Relaxed structures: Pna21 BeSiN2(010) on P21/c HfO2(10-1)

3 cells of BeSiN2(010) on 2 of HfO2(10-1), with [100] along [010]; the film is strained by +4.0% and −4.4% in the plane and +0.1% along its normal. The learned potential PET-MAD placed the film on the substrate, for up to three pairs of terminations. DFT then relaxed up to 6 Å on each side of the interface, with the rest of the substrate held and the rest of the film rigid, and the same atoms of each slab alone.

The interface (36 Be, 40 Hf, 72 N, 80 O and 36 Si atoms), relaxed in r2SCAN+rVV10:
264
Lattice="5.1704 0 0 0 13.4022 0 0 0 50.4" pbc="T T F"
O 4.761 5.865 6.902
O 4.761 12.566 6.902
Hf 4.998 0.942 7.838
O 3.947 2.889 7.809
Hf 4.998 7.643 7.838
O 3.947 9.59 7.809
O 1.231 2.549 8.022
O 1.231 9.25 8.022
Hf 0.091 4.399 8.217
Hf 0.091 11.1 8.217
O 0.968 6.367 8.861
O 0.968 13.069 8.861
O 3.497 0.722 9.068
O 3.497 7.423 9.068
Hf 2.743 2.687 9.508
Hf 2.743 9.388 9.508
O 3.851 4.677 9.712
O 3.851 11.378 9.712
O 1.332 4.205 10.049
O 1.332 10.906 10.049
Hf 2.378 6.146 10.262
Hf 2.378 12.847 10.262
O 1.713 1.393 10.789
O 1.713 8.094 10.789
O 4.292 2.514 10.982
O 4.292 9.215 10.982
Hf 4.954 4.398 11.626
Hf 4.954 11.099 11.626
O 3.93 6.389 11.778
O 3.93 13.091 11.778
O 1.254 5.922 12.047
O 1.254 12.623 12.047
Hf 0.209 1.22 12.154
Hf 0.209 7.921 12.154
O 0.848 3.136 12.818
O 0.848 9.838 12.818
O 3.433 4.235 12.981
O 3.433 10.936 12.981
Hf 2.799 6.173 13.615
Hf 2.799 12.874 13.615
O 3.837 1.446 13.755
O 3.837 8.147 13.755
O 1.334 0.967 14.018
O 1.334 7.668 14.018
Hf 2.371 2.941 14.158
Hf 2.371 9.642 14.158
O 1.737 4.879 14.793
O 1.737 11.58 14.793
O 4.323 5.977 14.955
O 4.323 12.678 14.955
Hf 4.956 1.214 15.59
Hf 4.956 7.915 15.59
O 3.919 3.188 15.73
O 3.919 9.889 15.73
O 1.252 2.709 15.992
O 1.252 9.41 15.992
Hf 0.214 4.683 16.132
Hf 0.214 11.384 16.132
O 0.848 6.621 16.767
O 0.848 13.322 16.767
O 3.433 1.018 16.93
O 3.433 7.72 16.93
Hf 2.799 2.956 17.564
Hf 2.799 9.657 17.564
O 3.837 4.93 17.704
O 3.837 11.631 17.704
O 1.334 4.452 17.967
O 1.334 11.153 17.967
Hf 2.371 6.426 18.107
Hf 2.371 13.127 18.107
O 1.737 1.662 18.741
O 1.737 8.363 18.741
O 4.323 2.761 18.904
O 4.323 9.462 18.904
Hf 4.956 4.698 19.539
Hf 4.956 11.399 19.539
O 3.919 6.673 19.679
O 3.919 13.374 19.679
O 1.252 6.194 19.941
O 1.252 12.895 19.941
Hf 0.214 1.467 20.081
Hf 0.214 8.168 20.081
O 0.848 3.404 20.716
O 0.848 10.105 20.716
O 3.433 4.503 20.879
O 3.433 11.204 20.879
Hf 2.777 6.441 21.485
O 3.817 8.423 21.632
Hf 2.777 13.118 21.583
O 3.889 1.635 21.742
O 1.351 1.278 21.893
O 1.318 7.92 21.902
Hf 2.387 3.21 22.062
Hf 2.339 9.898 22.07
O 1.562 11.8 22.489
O 1.714 5.137 22.662
O 4.365 6.255 22.736
Hf 4.918 8.233 23.427
O 3.92 13.037 23.454
Hf 5.033 1.481 23.588
O 3.93 3.493 23.601
O 3.924 10.141 23.637
O 1.238 9.611 23.836
O 1.328 3.052 24.028
Hf 0.143 4.989 23.958
Hf 0.377 11.635 24.13
O 1.12 0.183 24.284
O 0.8 6.848 24.61
O 3.428 7.949 24.856
O 3.544 5.385 25.224
O 3.793 1.705 25.32
O 1.904 11.454 25.392
Hf 2.882 3.534 25.508
Hf 3.041 9.838 25.592
Hf 3.042 13.185 25.723
O 4.303 11.431 25.913
Hf 2.123 6.784 25.977
O 1.185 4.648 26.131
O 1.498 8.766 26.466
O 1.513 0.323 26.643
N 3.953 4.222 27.585
N 4.105 8.859 27.574
Si 0.422 4.783 27.677
Be 4.363 11.692 27.739
N 4.085 13.328 27.692
N 0.636 6.534 27.752
Si 0.594 9.379 27.752
Si 0.514 0.508 27.864
N 0.521 2.211 27.946
N 0.685 11.033 27.896
Be 4.316 7.315 27.991
Be 4.175 2.707 28.096
Be 3.155 4.846 29.044
Be 3.181 0.406 29.116
N 1.429 4.378 29.085
N 3.227 6.585 29.107
N 1.485 8.781 29.146
Be 3.221 9.386 29.074
Si 1.524 7.073 29.186
N 3.23 11.078 29.159
Si 1.549 11.595 29.218
N 1.454 13.319 29.232
N 3.147 2.128 29.254
Si 1.479 2.653 29.255
N 4.036 4.36 30.593
Be 0.616 4.882 30.597
N 0.608 6.582 30.585
Si 4.106 7.1 30.598
N 4.065 8.816 30.595
Be 0.664 9.36 30.609
N 0.633 11.06 30.634
Si 4.126 11.574 30.585
N 4.067 13.303 30.63
Be 0.645 0.422 30.656
N 0.595 2.153 30.676
Si 4.084 2.626 30.653
Si 3.199 4.861 32.041
N 3.232 6.586 32.001
Be 1.49 7.124 32.045
Si 3.21 9.339 32.036
N 3.247 11.059 32.013
Be 1.489 11.585 32.045
Si 3.201 0.391 32.053
N 3.219 2.125 32.059
Be 1.481 2.655 32.07
N 1.52 4.37 32.052
N 1.532 8.82 32.062
N 1.53 13.293 32.08
Si 0.619 0.401 33.464
N 0.655 2.119 33.496
Be 4.068 2.656 33.479
N 4.113 4.364 33.453
Si 0.619 4.868 33.464
N 0.655 6.587 33.496
Be 4.068 7.123 33.479
N 4.113 8.832 33.453
Si 0.619 9.336 33.464
N 0.655 11.054 33.496
Be 4.068 11.591 33.479
N 4.113 13.299 33.453
Be 3.229 0.422 34.906
N 3.186 2.134 34.935
Si 1.508 2.634 34.923
N 1.474 4.357 34.892
Be 3.229 4.889 34.906
N 3.186 6.601 34.935
Si 1.508 7.101 34.923
N 1.474 8.824 34.892
Be 3.229 9.357 34.906
N 3.186 11.068 34.935
Si 1.508 11.569 34.923
N 1.474 13.292 34.892
N 0.598 2.13 36.325
Si 4.093 2.638 36.338
N 0.598 6.598 36.325
Si 4.093 7.105 36.338
N 0.598 11.065 36.325
Si 4.093 11.573 36.338
Be 0.646 0.418 36.354
N 4.06 4.362 36.364
Be 0.646 4.886 36.354
N 4.06 8.829 36.364
Be 0.646 9.353 36.354
N 4.06 13.296 36.364
Si 3.203 0.4 37.795
N 3.242 2.118 37.764
Be 1.483 2.653 37.78
N 1.527 4.362 37.807
Si 3.203 4.867 37.795
N 3.242 6.585 37.764
Be 1.483 7.121 37.78
N 1.527 8.829 37.807
Si 3.203 9.335 37.795
N 3.242 11.053 37.764
Be 1.483 11.588 37.78
N 1.527 13.297 37.807
Si 0.619 0.401 39.209
N 0.649 2.124 39.234
Be 4.068 2.656 39.224
N 4.113 4.364 39.198
Si 0.619 4.868 39.209
N 0.649 6.591 39.234
Be 4.068 7.123 39.224
N 4.113 8.832 39.198
Si 0.619 9.336 39.209
N 0.649 11.059 39.234
Be 4.068 11.591 39.224
N 4.113 13.299 39.198
Be 3.224 0.423 40.598
Si 1.512 2.634 40.649
N 1.481 4.357 40.626
Be 3.224 4.891 40.598
Si 1.512 7.102 40.649
N 1.481 8.825 40.626
Be 3.224 9.358 40.598
Si 1.512 11.569 40.649
N 1.481 13.292 40.626
N 3.197 2.134 40.664
N 3.197 6.601 40.664
N 3.197 11.069 40.664
N 0.604 2.124 42.071
Si 4.105 2.626 42.098
N 4.072 4.35 42.124
N 0.604 6.592 42.071
Si 4.105 7.094 42.098
N 4.072 8.817 42.124
N 0.604 11.059 42.071
Si 4.105 11.561 42.098
N 4.072 13.285 42.124
Be 0.598 0.414 42.183
Be 0.598 4.881 42.183
Be 0.598 9.348 42.183
Si 2.941 0.478 43.266
Be 1.626 2.752 43.303
Si 2.941 4.945 43.266
Be 1.626 7.219 43.303
Si 2.941 9.412 43.266
Be 1.626 11.687 43.303
N 3.17 2.105 43.449
N 3.17 6.572 43.449
N 3.17 11.039 43.449
N 1.468 4.3 43.52
N 1.468 8.767 43.52
N 1.468 13.235 43.52

The strained slab of Pna21 BeSiN2(010) alone (36 Be, 72 N and 36 Si atoms), relaxed in r2SCAN+rVV10:
144
Lattice="5.1704 0 0 0 13.4022 0 0 0 28.8" pbc="T T F"
N 4.048 4.303 6.499
N 4.048 8.771 6.499
N 4.048 13.238 6.499
N 0.579 2.107 6.571
N 0.579 6.574 6.571
N 0.579 11.042 6.571
Si 0.351 0.481 6.745
Be 4.191 2.752 6.704
Si 0.351 4.948 6.745
Be 4.191 7.219 6.704
Si 0.351 9.416 6.746
Be 4.191 11.687 6.704
Be 3.177 0.418 7.842
Be 3.177 4.885 7.842
Be 3.177 9.352 7.842
Si 1.508 2.63 7.922
N 1.479 4.354 7.896
Si 1.508 7.097 7.922
N 1.48 8.822 7.896
Si 1.509 11.565 7.922
N 1.479 13.289 7.896
N 3.178 2.125 7.954
N 3.178 6.593 7.954
N 3.178 11.06 7.954
Be 0.626 0.426 9.416
N 0.603 2.136 9.361
Si 4.086 2.638 9.372
N 4.057 4.361 9.398
Be 0.626 4.894 9.416
N 0.603 6.604 9.361
Si 4.086 7.105 9.373
N 4.058 8.829 9.398
Be 0.626 9.361 9.416
N 0.603 11.071 9.361
Si 4.086 11.572 9.373
N 4.058 13.296 9.398
Si 3.197 0.402 10.816
N 3.224 2.127 10.795
Be 1.479 2.655 10.803
N 1.518 4.364 10.827
Si 3.197 4.87 10.816
N 3.224 6.595 10.795
Be 1.479 7.122 10.803
N 1.518 8.831 10.827
Si 3.197 9.337 10.816
N 3.224 11.062 10.795
Be 1.479 11.59 10.803
N 1.518 13.299 10.827
Si 0.61 0.404 12.231
Be 4.059 2.659 12.246
N 4.104 4.367 12.22
Si 0.61 4.871 12.231
Be 4.059 7.126 12.246
N 4.104 8.834 12.22
Si 0.61 9.338 12.231
Be 4.059 11.594 12.246
N 4.104 13.302 12.22
N 0.646 2.122 12.263
N 0.646 6.59 12.263
N 0.646 11.057 12.263
Be 3.22 0.424 13.673
N 3.177 2.136 13.702
Si 1.499 2.637 13.69
N 1.465 4.359 13.659
Be 3.22 4.892 13.673
N 3.177 6.604 13.702
Si 1.499 7.104 13.69
N 1.465 8.827 13.659
Be 3.22 9.359 13.673
N 3.177 11.071 13.702
Si 1.499 11.572 13.69
N 1.465 13.294 13.659
Be 0.637 0.421 15.121
N 0.589 2.133 15.092
Si 4.084 2.64 15.105
N 4.051 4.364 15.132
Be 0.637 4.888 15.121
N 0.589 6.6 15.092
Si 4.084 7.108 15.105
N 4.051 8.832 15.132
Be 0.637 9.356 15.121
N 0.589 11.068 15.092
Si 4.084 11.575 15.105
N 4.051 13.299 15.132
N 3.233 2.121 16.531
Be 1.474 2.656 16.547
N 3.233 6.588 16.531
Be 1.474 7.123 16.547
N 3.233 11.056 16.531
Be 1.474 11.591 16.547
Si 3.194 0.402 16.562
N 1.518 4.365 16.574
Si 3.194 4.87 16.562
N 1.518 8.832 16.574
Si 3.194 9.337 16.562
N 1.518 13.3 16.574
Si 0.61 0.404 17.977
N 0.64 2.127 18.001
Be 4.059 2.659 17.991
N 4.104 4.367 17.965
Si 0.61 4.871 17.977
N 0.64 6.594 18.001
Be 4.059 7.126 17.991
N 4.104 8.834 17.965
Si 0.61 9.338 17.977
N 0.64 11.061 18.001
Be 4.059 11.594 17.991
N 4.104 13.302 17.965
Be 3.215 0.426 19.365
N 3.188 2.137 19.431
Si 1.503 2.637 19.416
N 1.472 4.36 19.393
Be 3.215 4.894 19.365
N 3.188 6.604 19.431
Si 1.503 7.104 19.416
N 1.472 8.828 19.393
Be 3.215 9.361 19.365
N 3.188 11.071 19.431
Si 1.503 11.572 19.416
N 1.472 13.295 19.393
N 0.595 2.127 20.838
N 0.595 6.594 20.838
N 0.595 11.062 20.838
Be 0.589 0.416 20.95
Si 4.096 2.629 20.865
N 4.063 4.353 20.891
Be 0.589 4.884 20.95
Si 4.096 7.096 20.865
N 4.063 8.82 20.891
Be 0.589 9.351 20.95
Si 4.096 11.564 20.865
N 4.063 13.287 20.891
Si 2.932 0.48 22.033
Si 2.932 4.948 22.033
Si 2.932 9.415 22.033
Be 1.617 2.755 22.07
Be 1.617 7.222 22.07
Be 1.617 11.689 22.07
N 3.161 2.107 22.216
N 3.161 6.575 22.216
N 3.161 11.042 22.216
N 1.459 4.303 22.287
N 1.459 8.77 22.287
N 1.459 13.237 22.287

The interface (36 Be, 40 Hf, 72 N, 80 O and 36 Si atoms), relaxed in r2SCAN+rVV10:
264
Lattice="5.1704 0 0 0 13.4022 0 0 0 50.4" pbc="T T F"
O 4.761 5.865 6.579
O 4.761 12.566 6.579
Hf 4.998 0.942 7.516
O 3.947 2.889 7.486
Hf 4.998 7.643 7.516
O 3.947 9.59 7.486
O 1.231 2.549 7.7
O 1.231 9.25 7.7
Hf 0.091 4.399 7.894
Hf 0.091 11.1 7.894
O 0.968 6.367 8.538
O 0.968 13.069 8.538
O 3.497 0.722 8.746
O 3.497 7.423 8.746
Hf 2.743 2.687 9.185
Hf 2.743 9.388 9.185
O 3.851 4.677 9.389
O 3.851 11.378 9.389
O 1.332 4.205 9.727
O 1.332 10.906 9.727
Hf 2.378 6.146 9.939
Hf 2.378 12.847 9.939
O 1.713 1.393 10.466
O 1.713 8.094 10.466
O 4.292 2.514 10.66
O 4.292 9.215 10.66
Hf 4.954 4.398 11.303
Hf 4.954 11.099 11.303
O 3.93 6.389 11.456
O 3.93 13.091 11.456
O 1.254 5.922 11.725
O 1.254 12.623 11.725
Hf 0.209 1.22 11.831
Hf 0.209 7.921 11.831
O 0.848 3.136 12.495
O 0.848 9.838 12.495
O 3.433 4.235 12.658
O 3.433 10.936 12.658
Hf 2.799 6.173 13.292
Hf 2.799 12.874 13.292
O 3.837 1.446 13.433
O 3.837 8.147 13.433
O 1.334 0.967 13.695
O 1.334 7.668 13.695
Hf 2.371 2.941 13.835
Hf 2.371 9.642 13.835
O 1.737 4.879 14.47
O 1.737 11.58 14.47
O 4.323 5.977 14.632
O 4.323 12.678 14.632
Hf 4.956 1.214 15.267
Hf 4.956 7.915 15.267
O 3.919 3.188 15.407
O 3.919 9.889 15.407
O 1.252 2.709 15.67
O 1.252 9.41 15.67
Hf 0.214 4.683 15.81
Hf 0.214 11.384 15.81
O 0.848 6.621 16.444
O 0.848 13.322 16.444
O 3.433 1.018 16.607
O 3.433 7.72 16.607
Hf 2.799 2.956 17.241
Hf 2.799 9.657 17.241
O 3.837 4.93 17.381
O 3.837 11.631 17.381
O 1.334 4.452 17.644
O 1.334 11.153 17.644
Hf 2.371 6.426 17.784
Hf 2.371 13.127 17.784
O 1.737 1.662 18.419
O 1.737 8.363 18.419
O 4.323 2.761 18.581
O 4.323 9.462 18.581
Hf 4.956 4.698 19.216
Hf 4.956 11.399 19.216
O 3.919 6.673 19.356
O 3.919 13.374 19.356
O 1.252 6.194 19.619
O 1.252 12.895 19.619
Hf 0.214 1.467 19.759
Hf 0.214 8.168 19.759
O 0.848 3.404 20.393
O 0.848 10.105 20.393
O 3.433 4.503 20.556
O 3.433 11.204 20.556
Hf 2.791 6.459 21.193
Hf 2.791 13.118 21.217
O 3.828 1.661 21.327
O 3.833 8.441 21.331
O 1.315 1.212 21.602
O 1.334 7.956 21.604
Hf 2.388 3.199 21.688
Hf 2.367 9.919 21.748
O 1.76 5.131 22.349
O 1.699 11.835 22.397
O 4.311 6.3 22.535
O 4.243 12.953 22.679
Hf 4.962 1.461 23.186
O 3.996 3.417 23.187
Hf 4.952 8.172 23.219
O 3.922 10.113 23.361
O 1.289 2.947 23.544
Hf 0.204 4.987 23.691
O 1.293 9.658 23.674
Hf 0.213 11.65 23.86
O 0.952 6.954 24.326
O 0.878 0.245 24.438
O 3.508 1.394 24.689
O 3.553 7.979 24.691
Hf 2.731 3.376 24.955
O 3.818 5.12 25.123
Hf 2.734 9.912 25.171
O 3.847 11.702 25.322
O 1.312 4.786 25.366
O 1.4 11.402 25.539
Hf 2.547 13.256 25.59
Hf 2.417 6.468 25.702
O 2.071 8.341 26.638
O 2.218 2.849 26.75
N 2.907 0.32 27.544
N 2.781 5.456 27.852
Si 2.819 3.707 27.996
N 4.401 7.762 28.121
Si 2.856 8.526 28.077
N 3.015 10.268 28.091
Be 4.287 1.373 28.158
N 4.382 3.013 28.153
N 4.824 12.027 28.201
Be 4.235 6.126 28.259
Si 3.127 12.154 28.254
Be 4.665 10.485 28.359
Be 1.945 6.014 29.277
N 1.882 3.212 29.419
Si 0.191 3.692 29.384
N 0.163 5.448 29.406
N 1.938 7.753 29.369
N 0.227 0.95 29.512
Si 0.251 8.17 29.455
Si 0.411 12.64 29.55
Be 1.835 1.558 29.591
N 0.336 9.88 29.612
Be 2.014 10.45 29.634
N 2.059 12.127 29.63
N 2.869 1 30.922
Si 4.551 1.516 30.944
N 4.582 3.233 30.91
Be 2.813 3.755 30.879
N 2.861 5.46 30.893
Si 4.551 5.933 30.917
N 4.606 7.658 30.919
Be 2.86 8.182 30.915
N 2.929 9.892 30.99
Si 4.6 10.42 31.008
N 4.652 12.145 30.975
Be 2.91 12.684 30.982
N 0.302 0.992 32.341
N 0.305 5.444 32.321
Si 1.987 5.944 32.327
Si 1.98 1.499 32.359
N 2.014 3.218 32.375
Be 0.259 3.745 32.354
N 2.023 7.669 32.374
Be 0.279 8.183 32.37
N 0.33 9.899 32.386
Si 1.998 10.417 32.371
N 2.029 12.144 32.398
Be 0.281 12.682 32.394
N 2.849 0.972 33.778
Be 4.604 1.504 33.792
N 4.56 3.216 33.821
Si 2.882 3.717 33.809
N 2.849 5.44 33.778
Be 4.604 5.972 33.792
N 4.56 7.684 33.821
Si 2.882 8.184 33.809
N 2.849 9.907 33.778
Be 4.604 10.439 33.792
N 4.56 12.151 33.821
Si 2.882 12.652 33.809
Be 2.021 1.501 35.24
N 1.972 3.213 35.211
Si 0.297 3.721 35.224
Be 2.021 5.968 35.24
N 1.972 7.68 35.211
Si 0.297 8.188 35.224
Be 2.021 10.436 35.24
N 1.972 12.148 35.211
Si 0.297 12.655 35.224
N 0.264 0.977 35.25
N 0.264 5.444 35.25
N 0.264 9.912 35.25
N 2.901 0.977 36.693
Si 4.577 1.482 36.68
N 4.616 3.201 36.65
Be 2.857 3.736 36.666
N 2.901 5.445 36.693
Si 4.577 5.95 36.68
N 4.616 7.668 36.65
Be 2.857 8.204 36.666
N 2.901 9.912 36.693
Si 4.577 10.417 36.68
N 4.616 12.136 36.65
Be 2.857 12.671 36.666
N 0.317 0.98 38.083
Si 1.993 1.484 38.095
N 2.029 3.202 38.127
Be 0.271 3.739 38.11
N 0.317 5.447 38.083
Si 1.993 5.951 38.095
N 2.029 7.67 38.127
Be 0.271 8.206 38.11
N 0.317 9.915 38.083
Si 1.993 10.418 38.095
N 2.029 12.137 38.127
Be 0.271 12.674 38.11
N 2.849 0.972 39.523
Be 4.604 1.504 39.537
N 2.849 5.44 39.523
Be 4.604 5.972 39.537
N 2.849 9.907 39.523
Be 4.604 10.439 39.537
N 4.556 3.213 39.556
Si 2.882 3.717 39.554
N 4.556 7.681 39.556
Si 2.882 8.184 39.554
N 4.556 12.148 39.556
Si 2.882 12.652 39.554
Be 2.005 1.507 40.931
N 1.976 3.209 40.948
Si 0.301 3.716 40.945
Be 2.005 5.974 40.931
N 1.976 7.677 40.948
Si 0.301 8.184 40.945
Be 2.005 10.442 40.931
N 1.976 12.144 40.948
Si 0.301 12.651 40.945
N 0.256 0.975 40.981
N 0.256 5.443 40.981
N 0.256 9.91 40.981
Si 4.579 1.483 42.439
N 4.636 3.204 42.4
Si 4.579 5.95 42.439
N 4.636 7.671 42.4
Si 4.579 10.418 42.439
N 4.636 12.139 42.4
N 2.923 0.962 42.451
Be 2.901 3.733 42.499
N 2.923 5.43 42.451
Be 2.901 8.2 42.499
N 2.923 9.897 42.451
Be 2.901 12.668 42.499
Si 1.846 1.625 43.599
Be 0.523 3.81 43.614
Si 1.846 6.092 43.599
Be 0.523 8.277 43.614
Si 1.846 10.56 43.599
Be 0.523 12.745 43.614
N 0.337 0.921 43.772
N 2.013 3.22 43.84
N 0.337 5.389 43.772
N 2.013 7.688 43.84
N 0.337 9.856 43.772
N 2.013 12.155 43.84

The strained slab of Pna21 BeSiN2(010) alone (36 Be, 72 N and 36 Si atoms), relaxed in r2SCAN+rVV10:
144
Lattice="5.1704 0 0 0 13.4022 0 0 0 28.8" pbc="T T F"
N 2.85 0.991 6.5
N 2.85 5.458 6.5
N 2.85 9.925 6.5
N 4.522 3.162 6.571
N 4.522 7.63 6.571
N 4.522 12.097 6.571
Be 4.352 1.577 6.715
Si 3.008 3.86 6.729
Be 4.352 6.044 6.715
Si 3.008 8.327 6.729
Be 4.352 10.512 6.715
Si 3.008 12.795 6.729
Be 1.96 1.504 7.843
Be 1.96 5.972 7.843
Be 1.96 10.439 7.843
N 0.239 0.976 7.948
N 1.941 3.2 7.895
Si 0.282 3.721 7.904
N 0.239 5.444 7.949
N 1.941 7.667 7.895
Si 0.282 8.188 7.904
N 0.239 9.911 7.948
N 1.941 12.135 7.895
Si 0.282 12.656 7.904
N 2.892 0.978 9.401
Si 4.569 1.488 9.401
N 4.612 3.215 9.371
Be 2.868 3.744 9.407
N 2.892 5.446 9.401
Si 4.569 5.955 9.401
N 4.612 7.682 9.37
Be 2.868 8.212 9.407
N 2.893 9.913 9.401
Si 4.569 10.422 9.401
N 4.612 12.15 9.371
Be 2.869 12.679 9.407
N 0.311 0.982 10.796
Si 1.988 1.484 10.795
N 2.018 3.21 10.827
Be 0.271 3.741 10.818
N 0.312 5.449 10.797
Si 1.988 5.952 10.795
N 2.018 7.678 10.827
Be 0.271 8.209 10.818
N 0.312 9.917 10.797
Si 1.988 10.419 10.795
N 2.018 12.145 10.827
Be 0.271 12.676 10.818
N 2.845 0.976 12.224
Be 4.6 1.508 12.238
N 2.845 5.444 12.224
Be 4.6 5.976 12.238
N 2.845 9.911 12.224
Be 4.6 10.443 12.238
N 4.556 3.22 12.268
Si 2.879 3.721 12.255
N 4.556 7.688 12.268
Si 2.879 8.188 12.255
N 4.556 12.155 12.268
Si 2.879 12.656 12.255
N 0.26 0.981 13.697
Be 2.017 1.505 13.686
N 1.969 3.217 13.657
Si 0.294 3.725 13.67
N 0.26 5.449 13.697
Be 2.017 5.973 13.686
N 1.969 7.684 13.657
Si 0.294 8.192 13.67
N 0.26 9.916 13.697
Be 2.017 10.44 13.686
N 1.969 12.152 13.657
Si 0.294 12.659 13.67
N 2.898 0.982 15.139
Si 4.574 1.486 15.127
N 4.613 3.205 15.097
Be 2.853 3.74 15.112
N 2.898 5.449 15.139
Si 4.574 5.954 15.127
N 4.613 7.672 15.097
Be 2.853 8.207 15.112
N 2.898 9.916 15.139
Si 4.574 10.421 15.127
N 4.613 12.14 15.097
Be 2.853 12.675 15.112
N 0.313 0.984 16.53
Si 1.99 1.488 16.542
N 0.313 5.451 16.53
Si 1.99 5.955 16.542
N 0.313 9.919 16.53
Si 1.99 10.422 16.542
N 2.026 3.206 16.573
Be 0.268 3.743 16.556
N 2.026 7.674 16.573
Be 0.268 8.21 16.556
N 2.026 12.141 16.573
Be 0.268 12.678 16.556
N 2.845 0.976 17.969
Be 4.6 1.508 17.983
N 4.553 3.217 18.003
Si 2.879 3.721 18
N 2.845 5.444 17.969
Be 4.6 5.976 17.983
N 4.553 7.684 18.003
Si 2.879 8.188 18
N 2.845 9.911 17.969
Be 4.6 10.443 17.983
N 4.553 12.152 18.003
Si 2.879 12.656 18
N 0.252 0.979 19.428
Be 2.002 1.511 19.377
N 1.972 3.213 19.394
Si 0.298 3.72 19.392
N 0.252 5.447 19.428
Be 2.002 5.978 19.377
N 1.972 7.681 19.394
Si 0.298 8.188 19.392
N 0.252 9.914 19.428
Be 2.002 10.446 19.377
N 1.972 12.148 19.394
Si 0.298 12.655 19.392
N 4.632 3.208 20.846
N 4.632 7.676 20.846
N 4.632 12.143 20.846
N 2.919 0.966 20.897
Si 4.575 1.487 20.886
Be 2.897 3.737 20.945
N 2.919 5.434 20.897
Si 4.575 5.954 20.886
Be 2.897 8.204 20.945
N 2.919 9.901 20.897
Si 4.575 10.422 20.886
Be 2.897 12.671 20.945
Si 1.842 1.629 22.045
Si 1.842 6.096 22.045
Si 1.842 10.564 22.045
Be 0.52 3.814 22.061
Be 0.52 8.281 22.061
Be 0.52 12.749 22.061
N 0.334 0.925 22.219
N 0.334 5.393 22.219
N 0.334 9.86 22.219
N 2.01 3.224 22.286
N 2.01 7.691 22.286
N 2.01 12.159 22.286
